Relaxed structures from a DFT study of As on Si's site at the 30° Shockley partial in Si (Fd-3m)

They can include metastable forms and reference structures, such as a clean host or a free molecule. Learned potentials proposed many of the starting structures, and made any amorphous part.

The defect in the perfect supercell (AsSi575, charge +1), relaxed in r2SCAN:
576
Lattice="20.0042 -18.8602 0 20.0042 18.8602 0 0 0 15.3993" pbc="T T T"
Si 20.004 -16.502 0
Si 22.227 -15.717 0
Si 15.559 -13.358 0
Si 22.226 -13.359 0
Si 17.782 -12.573 0
Si 24.449 -12.575 0
Si 11.114 -10.215 0
Si 17.781 -10.216 0
Si 24.446 -10.217 0
Si 13.336 -9.43 0
Si 20.003 -9.43 0
Si 26.67 -9.432 0.003
Si 13.336 -7.072 0
Si 20.003 -7.073 0
Si 8.891 -6.286 0
Si 15.559 -6.287 0
Si 22.225 -6.286 0
Si 28.89 -6.277 0.018
Si 8.891 -3.929 0
Si 15.558 -3.93 0
Si 22.224 -3.929 0
Si 28.884 -3.922 0
Si 35.569 -3.922 0.008
Si 4.447 -3.143 0
Si 11.114 -3.144 0
Si 17.781 -3.144 0
Si 24.446 -3.141 0.001
Si 31.107 -3.141 0.018
Si 4.446 -0.786 0
Si 11.114 -0.787 0
Si 17.781 -0.786 0
Si 24.447 -0.784 0
Si 37.788 -0.783 0.001
Si 0.003 0.001 0
Si 6.669 0 0
Si 13.336 -0.002 0
Si 20.004 0 0
Si 26.669 0.003 0.001
Si 33.342 0.003 0.003
Si 6.667 2.357 0
Si 13.336 2.355 0
Si 20.004 2.357 0
Si 26.671 2.36 0
Si 33.34 2.361 0
Si 8.89 3.141 0
Si 15.559 3.14 0
Si 22.227 3.144 0
Si 28.894 3.145 0
Si 35.564 3.144 0
Si 8.889 5.498 0.001
Si 15.561 5.498 0.001
Si 22.228 5.501 0
Si 28.895 5.502 0
Si 11.113 6.278 0.001
Si 17.784 6.284 0
Si 24.45 6.287 0
Si 31.118 6.288 0
Si 11.109 8.636 0.008
Si 17.787 8.641 0.002
Si 24.451 8.644 0
Si 20.008 9.429 0
Si 26.673 9.43 0
Si 20.008 11.786 0.001
Si 26.673 11.788 0
Si 22.23 12.574 0
Si 22.229 14.931 0
Si 17.79 15.721 0.001
Si 13.368 11.765 0.054
Si 18.894 -15.716 1.925
Si 18.893 -13.359 1.925
Si 25.559 -13.361 1.925
Si 14.448 -12.573 1.925
Si 21.116 -12.573 1.925
Si 14.447 -10.216 1.925
Si 21.114 -10.216 1.925
Si 27.779 -10.22 1.927
Si 10.002 -9.429 1.925
Si 16.67 -9.43 1.925
Si 23.337 -9.43 1.925
Si 10.002 -7.072 1.925
Si 16.67 -7.073 1.925
Si 23.337 -7.073 1.924
Si 30.001 -7.08 1.933
Si 12.225 -6.287 1.925
Si 18.892 -6.287 1.925
Si 25.561 -6.285 1.926
Si 32.215 -6.277 1.939
Si 5.558 -3.929 1.925
Si 12.225 -3.929 1.925
Si 18.892 -3.929 1.925
Si 25.557 -3.928 1.925
Si 32.234 -3.922 1.933
Si 7.78 -3.143 1.925
Si 14.447 -3.144 1.925
Si 21.114 -3.143 1.925
Si 27.778 -3.139 1.93
Si 34.456 -3.137 1.931
Si 1.112 -0.785 1.925
Si 7.78 -0.786 1.925
Si 14.448 -0.787 1.925
Si 21.115 -0.786 1.925
Si 27.782 -0.782 1.925
Si 34.454 -0.78 1.927
Si 3.335 0 1.925
Si 10.002 -0.001 1.925
Si 16.67 -0.001 1.925
Si 23.337 0.001 1.925
Si 30.005 0 1.926
Si 36.677 0.003 1.926
Si 3.334 2.357 1.925
Si 10.002 2.356 1.925
Si 16.671 2.356 1.925
Si 23.338 2.358 1.925
Si 30.007 2.359 1.924
Si 36.675 2.36 1.925
Si 5.556 3.142 1.925
Si 12.225 3.14 1.925
Si 18.893 3.142 1.925
Si 25.56 3.145 1.925
Si 32.229 3.145 1.925
Si 12.225 5.498 1.927
Si 18.895 5.499 1.926
Si 25.561 5.502 1.925
Si 32.229 5.503 1.925
Si 7.778 6.283 1.926
Si 14.447 6.284 1.923
Si 21.117 6.286 1.925
Si 27.784 6.288 1.925
Si 14.452 8.644 1.93
Si 21.118 8.643 1.926
Si 27.784 8.645 1.925
Si 9.998 9.424 1.931
Si 16.674 9.427 1.925
Si 23.34 9.43 1.925
Si 16.671 11.784 1.93
Si 23.339 11.788 1.925
Si 18.894 12.575 1.923
Si 25.562 12.574 1.925
Si 18.896 14.932 1.927
Si 21.119 15.718 1.925
Si 20.005 -16.502 3.85
Si 22.227 -15.717 3.85
Si 15.559 -13.358 3.85
Si 22.226 -13.36 3.85
Si 17.782 -12.573 3.85
Si 11.114 -10.215 3.85
Si 17.781 -10.216 3.85
Si 24.447 -10.217 3.85
Si 13.336 -9.43 3.85
Si 20.004 -9.43 3.85
Si 13.336 -7.072 3.85
Si 20.004 -7.073 3.849
Si 22.227 -6.286 3.849
Si 8.891 -3.929 3.85
Si 15.559 -3.93 3.85
Si 22.225 -3.929 3.85
Si 4.447 -3.143 3.85
Si 11.114 -3.144 3.85
Si 4.446 -0.786 3.85
Si 11.114 -0.786 3.85
Si 24.448 -0.785 3.85
Si 6.668 -0.001 3.85
Si 13.336 -0.001 3.85
Si 6.667 2.357 3.85
Si 26.672 2.359 3.85
Si 8.89 3.141 3.85
Si 15.558 3.143 3.849
Si 28.895 3.144 3.849
Si 15.56 5.501 3.85
Si 28.896 5.501 3.849
Si 17.782 6.285 3.85
Si 31.118 6.288 3.85
Si 20.006 9.43 3.85
Si 20.004 11.787 3.85
Si 22.227 12.574 3.849
Si 24.448 -12.574 3.85
Si 26.669 -9.431 3.851
Si 26.669 -7.074 3.851
Si 8.891 -6.286 3.85
Si 15.559 -6.287 3.85
Si 28.89 -6.284 3.855
Si 28.893 -3.927 3.851
Si 35.567 -3.927 3.853
Si 17.781 -3.143 3.85
Si 24.447 -3.142 3.85
Si 31.113 -3.139 3.855
Si 17.781 -0.786 3.85
Si 31.118 -0.782 3.851
Si 37.788 -0.784 3.851
Si 0.002 0.001 3.85
Si 20.004 0 3.85
Si 26.67 0.002 3.85
Si 33.341 0.004 3.851
Si 13.336 2.356 3.85
Si 20.004 2.357 3.85
Si 33.341 2.361 3.85
Si 22.226 3.144 3.85
Si 35.564 3.145 3.85
Si 8.889 5.498 3.85
Si 22.228 5.501 3.85
Si 11.112 6.283 3.851
Si 24.45 6.287 3.85
Si 11.113 8.64 3.853
Si 17.784 8.642 3.851
Si 24.451 8.645 3.85
Si 13.334 9.427 3.852
Si 26.673 9.43 3.85
Si 13.342 11.783 3.854
Si 26.672 11.788 3.85
Si 15.561 12.576 3.852
Si 22.228 14.931 3.85
Si 17.785 15.719 3.851
Si 18.894 -15.716 5.775
Si 18.893 -13.359 5.775
Si 25.559 -13.361 5.775
Si 14.448 -12.573 5.775
Si 21.115 -12.574 5.775
Si 14.448 -10.215 5.775
Si 21.114 -10.216 5.775
Si 27.781 -10.219 5.775
Si 10.003 -9.43 5.775
Si 16.67 -9.43 5.775
Si 23.337 -9.43 5.775
Si 10.002 -7.072 5.775
Si 16.671 -7.073 5.775
Si 23.336 -7.073 5.775
Si 30.005 -7.075 5.775
Si 12.225 -6.287 5.775
Si 18.893 -6.287 5.775
Si 25.558 -6.286 5.775
Si 32.225 -6.284 5.775
Si 5.557 -3.929 5.775
Si 12.225 -3.929 5.775
Si 18.892 -3.929 5.775
Si 25.558 -3.929 5.775
Si 32.231 -3.927 5.775
Si 7.78 -3.144 5.775
Si 14.447 -3.144 5.775
Si 21.115 -3.143 5.775
Si 27.78 -3.14 5.775
Si 34.452 -3.14 5.775
Si 1.112 -0.785 5.775
Si 7.779 -0.786 5.775
Si 14.447 -0.786 5.775
Si 21.115 -0.786 5.775
Si 27.782 -0.783 5.775
Si 34.454 -0.783 5.775
Si 3.335 0 5.775
Si 10.002 -0.001 5.775
Si 16.669 0 5.775
Si 23.337 0.001 5.775
Si 30.004 0.003 5.775
Si 36.676 0.002 5.775
Si 3.334 2.357 5.775
Si 10.002 2.356 5.775
Si 16.67 2.359 5.775
Si 23.338 2.358 5.775
Si 30.006 2.36 5.775
Si 36.675 2.36 5.775
Si 5.556 3.142 5.775
Si 12.224 3.141 5.775
Si 18.892 3.143 5.775
Si 25.56 3.144 5.775
Si 32.229 3.146 5.775
Si 12.225 5.498 5.775
Si 18.894 5.5 5.775
Si 25.561 5.502 5.775
Si 32.229 5.503 5.775
Si 7.778 6.285 5.775
Si 14.447 6.284 5.775
Si 21.116 6.287 5.775
Si 27.784 6.286 5.775
Si 14.45 8.642 5.775
Si 21.117 8.644 5.775
Si 27.785 8.644 5.775
Si 9.999 9.428 5.775
Si 16.672 9.429 5.775
Si 23.339 9.431 5.775
Si 16.673 11.786 5.775
Si 23.337 11.788 5.775
Si 18.895 12.575 5.775
Si 25.56 12.574 5.775
Si 18.895 14.932 5.775
Si 21.118 15.718 5.775
Si 20.005 -16.502 7.7
Si 22.227 -15.717 7.7
Si 15.559 -13.358 7.7
Si 22.226 -13.36 7.7
Si 17.782 -12.573 7.7
Si 24.449 -12.574 7.699
Si 11.114 -10.215 7.7
Si 17.781 -10.216 7.7
Si 24.447 -10.217 7.699
Si 13.336 -9.43 7.7
Si 20.004 -9.43 7.7
Si 26.669 -9.431 7.698
Si 13.336 -7.072 7.7
Si 20.004 -7.073 7.7
Si 26.669 -7.074 7.699
Si 8.891 -6.286 7.7
Si 15.559 -6.287 7.7
Si 22.227 -6.286 7.7
Si 28.89 -6.284 7.695
Si 8.891 -3.929 7.7
Si 15.559 -3.93 7.7
Si 22.225 -3.929 7.7
Si 28.893 -3.927 7.698
Si 35.567 -3.927 7.697
Si 4.447 -3.143 7.7
Si 11.114 -3.144 7.7
Si 17.781 -3.143 7.699
Si 24.447 -3.142 7.699
Si 31.113 -3.139 7.695
Si 4.446 -0.786 7.7
Si 11.114 -0.786 7.7
Si 17.781 -0.786 7.699
Si 24.448 -0.785 7.7
Si 31.118 -0.782 7.699
Si 37.788 -0.784 7.699
Si 0.002 0.001 7.7
Si 6.668 -0.001 7.7
Si 13.336 -0.001 7.7
Si 20.004 0 7.699
Si 26.67 0.002 7.699
Si 33.341 0.004 7.698
Si 6.667 2.357 7.7
Si 13.336 2.356 7.7
Si 20.004 2.357 7.699
Si 26.672 2.36 7.7
Si 33.341 2.361 7.699
Si 8.89 3.141 7.7
Si 15.558 3.143 7.7
Si 22.226 3.144 7.699
Si 28.895 3.144 7.7
Si 35.564 3.145 7.699
Si 8.889 5.498 7.699
Si 15.56 5.501 7.7
Si 22.228 5.501 7.699
Si 28.896 5.501 7.7
Si 11.112 6.283 7.699
Si 17.782 6.285 7.7
Si 24.45 6.287 7.7
Si 31.118 6.288 7.7
Si 11.113 8.64 7.696
Si 17.784 8.642 7.698
Si 24.451 8.645 7.699
Si 13.334 9.427 7.698
Si 20.006 9.43 7.7
Si 26.673 9.43 7.699
Si 13.342 11.783 7.696
Si 20.004 11.787 7.7
Si 26.672 11.788 7.699
Si 15.56 12.576 7.698
Si 22.227 12.574 7.701
Si 22.228 14.931 7.7
Si 17.785 15.719 7.699
Si 18.894 -15.716 9.624
Si 18.893 -13.359 9.625
Si 25.559 -13.361 9.624
Si 14.448 -12.573 9.624
Si 21.116 -12.573 9.624
Si 14.447 -10.215 9.625
Si 21.114 -10.216 9.625
Si 27.779 -10.22 9.622
Si 10.002 -9.429 9.624
Si 16.67 -9.43 9.624
Si 23.337 -9.43 9.624
Si 10.002 -7.072 9.624
Si 16.67 -7.073 9.625
Si 23.337 -7.073 9.626
Si 30.001 -7.08 9.616
Si 12.225 -6.287 9.624
Si 18.892 -6.287 9.624
Si 25.56 -6.285 9.623
Si 32.215 -6.277 9.611
Si 5.558 -3.929 9.624
Si 12.225 -3.929 9.624
Si 18.892 -3.929 9.624
Si 25.557 -3.928 9.624
Si 32.234 -3.921 9.616
Si 7.78 -3.143 9.625
Si 14.447 -3.144 9.624
Si 21.114 -3.143 9.624
Si 27.778 -3.139 9.619
Si 34.455 -3.137 9.619
Si 1.112 -0.785 9.624
Si 7.78 -0.786 9.624
Si 14.448 -0.787 9.624
Si 21.115 -0.786 9.624
Si 27.782 -0.782 9.624
Si 34.454 -0.78 9.622
Si 3.335 0 9.625
Si 10.002 -0.001 9.625
Si 16.67 -0.001 9.624
Si 23.337 0.001 9.624
Si 30.005 0 9.623
Si 36.677 0.003 9.623
Si 3.334 2.357 9.624
Si 10.002 2.356 9.624
Si 16.671 2.357 9.624
Si 23.338 2.358 9.624
Si 30.007 2.359 9.626
Si 36.675 2.36 9.624
Si 5.556 3.142 9.624
Si 12.225 3.14 9.625
Si 18.893 3.142 9.624
Si 25.56 3.145 9.624
Si 32.229 3.145 9.624
Si 12.225 5.498 9.623
Si 18.895 5.499 9.624
Si 25.561 5.502 9.624
Si 32.229 5.503 9.625
Si 7.778 6.283 9.624
Si 14.447 6.284 9.626
Si 21.117 6.286 9.624
Si 27.784 6.288 9.624
Si 14.452 8.644 9.619
Si 21.118 8.643 9.624
Si 27.784 8.645 9.624
Si 9.998 9.424 9.619
Si 16.674 9.427 9.625
Si 23.34 9.43 9.624
Si 16.671 11.784 9.619
Si 23.339 11.788 9.624
Si 18.894 12.575 9.626
Si 25.562 12.574 9.624
Si 18.896 14.932 9.623
Si 21.118 15.718 9.625
Si 20.004 -16.502 11.549
Si 22.227 -15.717 11.55
Si 15.559 -13.358 11.549
Si 22.226 -13.359 11.549
Si 17.782 -12.573 11.549
Si 24.449 -12.575 11.549
Si 11.114 -10.215 11.549
Si 17.781 -10.216 11.549
Si 24.446 -10.217 11.549
Si 13.336 -9.43 11.549
Si 20.003 -9.43 11.549
Si 26.67 -9.432 11.547
Si 13.336 -7.072 11.549
Si 20.003 -7.073 11.549
Si 8.891 -6.286 11.549
Si 15.558 -6.287 11.549
Si 22.225 -6.286 11.549
Si 28.889 -6.277 11.531
Si 8.891 -3.929 11.549
Si 15.558 -3.93 11.549
Si 22.224 -3.929 11.549
Si 28.884 -3.921 11.549
Si 35.569 -3.922 11.541
Si 4.447 -3.143 11.549
Si 11.114 -3.144 11.549
Si 17.781 -3.144 11.549
Si 24.446 -3.141 11.548
Si 31.106 -3.141 11.531
Si 4.446 -0.786 11.549
Si 11.114 -0.787 11.549
Si 17.781 -0.786 11.549
Si 24.447 -0.784 11.549
Si 37.787 -0.783 11.548
Si 0.002 0.001 11.55
Si 6.669 0 11.549
Si 13.336 -0.002 11.549
Si 20.004 0 11.549
Si 26.669 0.003 11.548
Si 33.342 0.003 11.547
Si 6.667 2.357 11.549
Si 13.336 2.356 11.549
Si 20.004 2.357 11.549
Si 26.671 2.36 11.549
Si 33.34 2.361 11.549
Si 8.89 3.141 11.549
Si 15.559 3.141 11.549
Si 22.227 3.144 11.549
Si 28.894 3.145 11.549
Si 35.564 3.145 11.549
Si 8.889 5.498 11.548
Si 15.561 5.498 11.549
Si 22.228 5.501 11.549
Si 28.895 5.503 11.549
Si 11.113 6.278 11.549
Si 17.784 6.284 11.549
Si 24.45 6.287 11.549
Si 31.118 6.288 11.549
Si 11.109 8.636 11.541
Si 17.787 8.641 11.548
Si 24.451 8.644 11.549
Si 20.008 9.429 11.549
Si 26.673 9.43 11.549
Si 13.368 11.765 11.495
Si 20.008 11.786 11.549
Si 26.673 11.788 11.549
Si 22.23 12.574 11.549
Si 22.229 14.931 11.549
Si 17.789 15.721 11.549
Si 26.666 -7.076 11.552
Si 31.119 -0.779 11.552
Si 13.333 9.409 11.555
Si 15.577 12.583 11.555
Si 18.893 -15.718 13.474
Si 18.892 -13.36 13.474
Si 25.56 -13.358 13.474
Si 14.447 -12.573 13.474
Si 21.115 -12.574 13.474
Si 14.447 -10.215 13.474
Si 21.113 -10.217 13.474
Si 27.776 -10.215 13.474
Si 10.002 -9.429 13.474
Si 16.67 -9.43 13.474
Si 23.336 -9.431 13.474
Si 10.002 -7.072 13.474
Si 16.669 -7.073 13.474
Si 23.335 -7.074 13.474
Si 29.944 -7.095 13.474
Si 12.225 -6.287 13.474
Si 18.892 -6.287 13.474
Si 25.557 -6.284 13.474
As 32.229 -6.287 13.474
Si 5.558 -3.929 13.474
Si 12.225 -3.929 13.474
Si 18.892 -3.929 13.474
Si 25.555 -3.928 13.474
Si 32.229 -3.863 13.474
Si 7.78 -3.144 13.474
Si 14.447 -3.144 13.474
Si 21.114 -3.143 13.474
Si 27.775 -3.137 13.474
Si 34.473 -3.141 13.474
Si 1.113 -0.784 13.474
Si 7.78 -0.786 13.474
Si 14.448 -0.787 13.474
Si 21.114 -0.786 13.474
Si 27.78 -0.78 13.474
Si 34.449 -0.779 13.474
Si 3.336 0.001 13.474
Si 10.003 -0.002 13.474
Si 16.67 -0.001 13.474
Si 23.336 0.001 13.474
Si 30.003 0.003 13.474
Si 36.676 -0.001 13.475
Si 3.334 2.359 13.474
Si 10.002 2.356 13.474
Si 16.671 2.356 13.474
Si 23.338 2.358 13.474
Si 30.006 2.361 13.474
Si 36.673 2.358 13.474
Si 5.558 3.144 13.474
Si 12.225 3.139 13.475
Si 18.893 3.142 13.474
Si 25.56 3.145 13.474
Si 32.229 3.145 13.474
Si 12.225 5.497 13.474
Si 18.895 5.499 13.474
Si 25.561 5.502 13.474
Si 32.229 5.503 13.474
Si 7.781 6.285 13.474
Si 14.448 6.278 13.474
Si 21.117 6.286 13.474
Si 27.784 6.287 13.474
Si 14.458 8.636 13.474
Si 21.118 8.643 13.474
Si 27.784 8.645 13.474
Si 10.008 9.409 13.474
Si 16.678 9.425 13.474
Si 23.34 9.43 13.474
Si 16.681 11.781 13.474
Si 23.34 11.787 13.474
Si 18.901 12.576 13.475
Si 25.562 12.574 13.474
Si 18.897 14.932 13.475
Si 21.12 15.719 13.475
Si 26.666 -7.076 15.396
Si 31.119 -0.779 15.396
Si 13.333 9.409 15.394
Si 15.577 12.583 15.394
